Relaxed structures: CuGa2SiN4

Films of CuGa2SiN4 with (11-20) faces were cut to different thicknesses. Each has the bulk's composition, and bare surfaces. Indices refer to the conventional cell of the ordered crystal (P-6m2). The in-plane lattice was held at the bulk's, and all atoms relaxed.

The (11-20) surface of CuGa2SiN4 (P-6m2), 4.8 Å film, relaxed in PBEsol (VASP):
24
Lattice="9.3396 0 0 0 5.5261 0 0 0 16.1904" pbc="T T F"
N 4.67 0.949 6.17
N 1.756 4.767 6.404
N 7.583 4.767 6.404
Ga 2.715 0.865 6.523
Ga 6.625 0.865 6.523
N 0 2.752 6.638
Si 0 4.461 6.669
Cu 4.67 4.702 6.79
N 0 0.039 8.095
Cu 4.67 1.446 8.095
Si 0 1.858 8.095
N 2.042 1.886 8.095
N 7.297 1.886 8.095
N 4.67 3.402 8.095
Ga 2.474 3.769 8.095
Ga 6.865 3.769 8.095
Cu 4.67 4.702 9.4
Si 0 4.461 9.522
N 0 2.752 9.552
Ga 2.715 0.865 9.667
Ga 6.625 0.865 9.667
N 1.756 4.767 9.786
N 7.583 4.767 9.786
N 4.67 0.949 10.02

The (11-20) surface of CuGa2SiN4 (P-6m2), 6.4 Å film, relaxed in PBEsol (VASP):
32
Lattice="9.3396 0 0 0 5.5261 0 0 0 17.7856" pbc="T T F"
N 4.67 1.012 6.248
N 1.746 4.765 6.35
N 7.594 4.765 6.35
Ga 2.7 0.838 6.61
Ga 6.639 0.838 6.61
Cu 4.67 4.716 6.613
N 0 2.811 6.73
Si 0 4.517 6.739
N 4.67 3.466 7.935
Ga 2.534 3.733 7.907
Ga 6.805 3.733 7.907
Cu 4.67 1.54 8.143
Si 0 1.845 8.11
N 2.042 1.872 8.118
N 7.298 1.872 8.118
N 0 0.045 8.192
N 0 2.808 9.593
Cu 4.67 4.303 9.642
Si 0 4.608 9.676
N 2.042 4.635 9.668
N 7.298 4.635 9.668
N 4.67 0.703 9.851
Ga 2.534 0.97 9.879
Ga 6.805 0.97 9.879
Si 0 1.754 11.047
N 0 0.048 11.056
Cu 4.67 1.953 11.172
Ga 2.7 3.601 11.176
Ga 6.639 3.601 11.176
N 1.746 2.002 11.436
N 7.594 2.002 11.436
N 4.67 3.775 11.538

The (11-20) surface of CuGa2SiN4 (P-6m2), 8.0 Å film, relaxed in PBEsol (VASP):
40
Lattice="9.3396 0 0 0 5.5261 0 0 0 19.3808" pbc="T T F"
N 1.739 4.79 6.331
N 7.601 4.79 6.331
N 4.67 1.107 6.434
Ga 2.709 0.846 6.586
Ga 6.631 0.846 6.586
Cu 4.67 4.785 6.579
Si 0 4.583 6.775
N 0 2.899 6.878
N 4.67 3.567 7.882
Ga 2.449 3.729 7.916
Ga 6.891 3.729 7.916
N 2.07 1.849 8.082
N 7.27 1.849 8.082
N 0 0.08 8.248
Si 0 1.848 8.183
Cu 4.67 1.786 8.351
N 4.67 0.431 9.69
Ga 2.589 0.842 9.69
Ga 6.75 0.842 9.69
N 0 2.719 9.69
Cu 4.67 4.009 9.69
N 1.965 4.546 9.69
N 7.375 4.546 9.69
Si 0 4.577 9.69
Cu 4.67 1.786 11.029
N 0 0.08 11.133
Si 0 1.848 11.197
N 2.07 1.849 11.299
N 7.27 1.849 11.299
N 4.67 3.567 11.499
Ga 2.449 3.729 11.465
Ga 6.891 3.729 11.465
N 0 2.899 12.503
Si 0 4.583 12.606
Ga 2.709 0.846 12.794
Ga 6.631 0.846 12.794
Cu 4.67 4.785 12.801
N 4.67 1.107 12.947
N 1.739 4.79 13.05
N 7.601 4.79 13.05
